Relaxed structures from a DFT study of SiH3OC(CH3)(CHC(CH3)(O)) adsorbed on Mo(321)

They can include metastable forms and reference structures, such as a clean host or a free molecule. Learned potentials proposed many of the starting structures, and made any amorphous part.

A slab (C5H10Mo66O2Si), relaxed in rev-vdW-DF2 with the first 30 atoms held:
84
Lattice="9.9571 0 0 -1.9914 11.1768 0 0 0 25" pbc="T T F"
Mo 0 0 6
Mo 7.966 1.863 6
Mo 5.974 3.726 6
Mo 3.983 5.588 6
Mo 1.991 7.451 6
Mo 0 9.314 6
Mo 2.987 0.532 6.841
Mo 0.996 2.395 6.841
Mo 8.961 4.258 6.841
Mo 6.97 6.121 6.841
Mo 4.978 7.983 6.841
Mo 2.987 9.846 6.841
Mo 5.974 1.065 7.683
Mo 3.983 2.927 7.683
Mo 1.991 4.79 7.683
Mo 0 6.653 7.683
Mo 7.966 8.516 7.683
Mo 5.974 10.379 7.683
Mo 8.961 1.597 8.525
Mo 6.97 3.46 8.525
Mo 4.978 5.322 8.525
Mo 2.987 7.185 8.525
Mo 0.996 9.048 8.525
Mo -0.996 10.911 8.525
Mo 3.983 0.266 9.366
Mo 1.991 2.129 9.366
Mo 0 3.992 9.366
Mo 7.966 5.854 9.366
Mo 5.974 7.717 9.366
Mo 3.983 9.58 9.366
Mo 6.986 0.791 10.215
Mo 4.998 2.667 10.211
Mo 3.005 4.525 10.21
Mo 1.014 6.381 10.223
Mo -0.977 8.242 10.215
Mo 6.987 10.105 10.217
Mo 2.024 8.758 11.049
Mo 0.038 1.312 11.063
Mo 7.998 3.175 11.065
Mo 5.998 5.056 11.082
Mo 4.031 6.902 11.074
Mo 0.045 10.616 11.069
Mo 3.024 1.85 11.896
Mo 1.024 3.692 11.907
Mo -0.967 5.562 11.869
Mo 7.032 7.446 11.909
Mo 4.996 9.303 11.883
Mo 3.01 11.173 11.871
Mo 2.029 6.07 12.719
Mo 7.964 0.518 12.755
Mo 5.989 2.364 12.771
Mo 4.009 4.235 12.763
Mo 0.022 7.962 12.809
Mo 7.96 9.848 12.774
Mo 0.951 1.123 13.484
Mo 8.911 2.928 13.488
Mo 6.982 4.828 13.487
Mo 2.987 8.54 13.491
Mo 1.002 10.443 13.499
Mo 4.947 6.668 13.628
H -0.56 9.39 14.037
Mo 3.974 1.548 14.237
Mo 1.954 3.42 14.249
Mo 7.961 7.143 14.233
Mo 0.069 5.259 14.275
Mo 5.991 9.033 14.27
Mo 3.917 10.929 14.309
Si 1.036 7.5 15.142
C 3.877 6.909 15.644
O 2.754 7.813 15.599
H 0.769 6.003 15.848
H 2.789 5.041 15.917
O 4.792 9.984 15.929
C 5.105 7.556 16.119
H 0.495 8.329 16.275
C 3.566 5.645 16.423
C 5.46 8.905 16.424
H 4.462 5.019 16.518
H 5.796 6.848 16.587
H 7.085 10.118 17.157
H 3.183 5.898 17.43
C 6.499 9.238 17.461
H 7.18 8.393 17.629
H 6.002 9.476 18.418

A slab (C5H10Mo66O2Si), relaxed in rev-vdW-DF2 with the first 30 atoms held:
84
Lattice="9.9571 0 0 -1.9914 11.1768 0 0 0 25" pbc="T T F"
Mo 0 0 6
Mo 7.966 1.863 6
Mo 5.974 3.726 6
Mo 3.983 5.588 6
Mo 1.991 7.451 6
Mo 0 9.314 6
Mo 2.987 0.532 6.841
Mo 0.996 2.395 6.841
Mo 8.961 4.258 6.841
Mo 6.97 6.121 6.841
Mo 4.978 7.983 6.841
Mo 2.987 9.846 6.841
Mo 5.974 1.065 7.683
Mo 3.983 2.927 7.683
Mo 1.991 4.79 7.683
Mo 0 6.653 7.683
Mo 7.966 8.516 7.683
Mo 5.974 10.379 7.683
Mo 8.961 1.597 8.525
Mo 6.97 3.46 8.525
Mo 4.978 5.322 8.525
Mo 2.987 7.185 8.525
Mo 0.996 9.048 8.525
Mo -0.996 10.911 8.525
Mo 3.983 0.266 9.366
Mo 1.991 2.129 9.366
Mo 0 3.992 9.366
Mo 7.966 5.854 9.366
Mo 5.974 7.717 9.366
Mo 3.983 9.58 9.366
Mo 6.992 0.801 10.216
Mo 4.994 2.667 10.213
Mo 3.006 4.52 10.226
Mo 1.019 6.383 10.213
Mo -0.977 8.249 10.219
Mo 6.985 10.11 10.221
Mo 5.999 5.044 11.036
Mo 0.037 1.31 11.095
Mo 8.006 3.171 11.071
Mo 4.032 6.904 11.06
Mo 2.034 8.757 11.062
Mo 0.038 10.62 11.063
Mo 2.981 11.173 11.843
Mo 3.009 1.85 11.89
Mo 1.036 3.709 11.906
Mo -0.948 5.559 11.894
Mo 6.998 7.452 11.932
Mo 4.998 9.307 11.865
Mo 5.959 2.348 12.706
Mo 7.961 0.456 12.788
Mo 3.968 4.244 12.766
Mo 2.021 6.12 12.764
Mo 0.034 7.96 12.758
Mo 7.979 9.813 12.791
Mo 1.022 1.076 13.489
Mo 6.945 4.795 13.547
Mo 4.977 6.735 13.492
Mo 3.007 8.515 13.462
Mo 1.005 10.419 13.45
Mo 8.901 2.89 13.574
Mo 1.97 3.447 14.21
Mo -0.039 5.311 14.214
Mo 7.994 7.139 14.233
Mo 4.11 1.63 14.317
H 5.153 4.971 14.288
Mo 4.004 10.823 14.298
Mo 6.008 9.04 14.423
H 8.328 2.25 15.282
Si 7.065 3.283 15.511
O 5.605 2.333 15.885
C 5.431 0.944 16.205
H 7.6 0.698 16.337
C 6.642 0.169 16.367
O 6.029 9.41 16.356
C 4.751 9.911 16.405
H 3.316 1.306 16.651
H 2.712 9.191 16.741
H 3.981 7.947 16.776
H 7.409 3.602 16.939
C 4.217 0.839 17.108
C 3.745 8.984 17.051
H 1.971 10.977 17.335
H 4.411 1.389 18.046
H 3.805 9.078 18.151

A slab (C5H10Mo66O2Si), relaxed in rev-vdW-DF2 with the first 30 atoms held:
84
Lattice="9.9571 0 0 -1.9914 11.1768 0 0 0 25" pbc="T T F"
Mo 0 0 6
Mo 7.966 1.863 6
Mo 5.974 3.726 6
Mo 3.983 5.588 6
Mo 1.991 7.451 6
Mo 0 9.314 6
Mo 2.987 0.532 6.841
Mo 0.996 2.395 6.841
Mo 8.961 4.258 6.841
Mo 6.97 6.121 6.841
Mo 4.978 7.983 6.841
Mo 2.987 9.846 6.841
Mo 5.974 1.065 7.683
Mo 3.983 2.927 7.683
Mo 1.991 4.79 7.683
Mo 0 6.653 7.683
Mo 7.966 8.516 7.683
Mo 5.974 10.379 7.683
Mo 8.961 1.597 8.525
Mo 6.97 3.46 8.525
Mo 4.978 5.322 8.525
Mo 2.987 7.185 8.525
Mo 0.996 9.048 8.525
Mo -0.996 10.911 8.525
Mo 3.983 0.266 9.366
Mo 1.991 2.129 9.366
Mo 0 3.992 9.366
Mo 7.966 5.854 9.366
Mo 5.974 7.717 9.366
Mo 3.983 9.58 9.366
Mo 6.989 0.793 10.217
Mo 4.999 2.658 10.208
Mo 3.003 4.516 10.21
Mo 1.018 6.385 10.217
Mo -0.968 8.253 10.222
Mo 6.998 10.107 10.229
Mo 0.019 1.311 11.021
Mo 8.016 3.171 11.073
Mo 6.008 5.034 11.069
Mo 4.027 6.883 11.064
Mo 2.025 8.764 11.079
Mo 0.046 10.618 11.08
Mo 5.01 0.001 11.936
Mo 3.024 1.867 11.869
Mo 1.014 3.727 11.909
Mo -0.969 5.581 11.86
Mo 7.001 7.425 11.898
Mo 5.009 9.288 11.902
Mo 7.988 9.824 12.748
Mo 7.988 0.509 12.752
Mo 6.065 2.41 12.751
Mo 3.989 4.211 12.797
Mo 2.017 6.089 12.765
Mo 0.019 7.921 12.785
Mo 1 1.099 13.44
Mo 8.979 3.004 13.477
Mo 6.969 4.83 13.479
Mo 4.939 6.67 13.484
Mo 2.978 8.504 13.48
Mo 1.012 10.291 13.565
Mo 4.054 1.624 14.245
Mo 7.926 7.151 14.21
Mo 5.939 9.021 14.211
Mo 3.994 10.91 14.237
Mo 1.94 3.525 14.398
Mo 0.017 5.282 14.43
H 0.544 0.422 15.06
H 0.506 10.238 15.53
Si 2.187 0.66 15.578
H 3.821 1.04 15.982
H 2.152 6.895 16.232
C 1.399 4.871 16.348
H 9.001 1.574 16.419
O 0.054 5.244 16.383
H 3.398 5.681 16.61
C 1.771 3.51 16.733
C 2.349 5.965 16.785
C 0.97 2.38 16.903
H 8.984 3.308 16.928
H 2.834 3.375 16.969
O 1.592 1.159 17.096
C 9.451 2.33 17.083
H 2.21 6.166 17.862
H 9.255 1.996 18.118

A slab (C5H10Mo66O2Si), relaxed in rev-vdW-DF2 with the first 30 atoms held:
84
Lattice="9.9571 0 0 -1.9914 11.1768 0 0 0 25" pbc="T T F"
Mo 0 0 6
Mo 7.966 1.863 6
Mo 5.974 3.726 6
Mo 3.983 5.588 6
Mo 1.991 7.451 6
Mo 0 9.314 6
Mo 2.987 0.532 6.841
Mo 0.996 2.395 6.841
Mo 8.961 4.258 6.841
Mo 6.97 6.121 6.841
Mo 4.978 7.983 6.841
Mo 2.987 9.846 6.841
Mo 5.974 1.065 7.683
Mo 3.983 2.927 7.683
Mo 1.991 4.79 7.683
Mo 0 6.653 7.683
Mo 7.966 8.516 7.683
Mo 5.974 10.379 7.683
Mo 8.961 1.597 8.525
Mo 6.97 3.46 8.525
Mo 4.978 5.322 8.525
Mo 2.987 7.185 8.525
Mo 0.996 9.048 8.525
Mo -0.996 10.911 8.525
Mo 3.983 0.266 9.366
Mo 1.991 2.129 9.366
Mo 0 3.992 9.366
Mo 7.966 5.854 9.366
Mo 5.974 7.717 9.366
Mo 3.983 9.58 9.366
Mo 6.994 0.806 10.22
Mo 5.004 2.657 10.22
Mo 3.008 4.519 10.214
Mo 1.015 6.378 10.216
Mo -0.994 8.241 10.191
Mo 6.979 10.115 10.225
Mo 4.026 6.905 11.045
Mo 0.031 1.316 11.073
Mo 8.024 3.179 11.075
Mo 6.019 5.032 11.064
Mo 2.023 8.768 11.059
Mo 0.02 10.627 11.063
Mo 3.003 1.837 11.893
Mo 1.043 3.702 11.929
Mo -0.954 5.57 11.895
Mo 6.978 7.444 11.891
Mo 4.973 9.343 11.879
Mo 2.995 11.174 11.917
Mo -0.031 8.001 12.725
Mo 7.923 9.842 12.746
Mo 8.003 0.553 12.78
Mo 6.06 2.402 12.783
Mo 4.023 4.23 12.768
Mo 2.032 6.105 12.757
Mo 8.991 2.975 13.513
Mo 6.992 4.824 13.485
Mo 4.974 6.683 13.453
Mo 2.991 8.479 13.457
Mo 0.922 10.332 13.526
Mo 1.02 1.099 13.556
Mo 4.027 1.641 14.256
Mo 2.024 3.491 14.274
Mo 0.079 5.392 14.306
Mo 7.855 7.178 14.258
Mo 5.98 9.067 14.273
Mo 3.915 10.885 14.292
O 2.01 0.045 15.243
Si 0.367 7.866 15.249
O 1.865 9.069 15.213
H 6.924 8.104 15.62
H 0.892 6.404 15.766
C 2.95 0.748 16
C 2.758 9.947 15.979
C 4.256 0.132 16.217
H -0.123 8.412 16.559
H 1.516 2.212 16.693
H 3.904 8.292 16.752
H 4.817 0.64 17.012
C 2.344 1.596 17.092
C 3.404 9.203 17.12
H 3.091 2.262 17.547
H 4.162 9.834 17.607
H 1.918 0.953 17.886
H 2.659 8.911 17.884
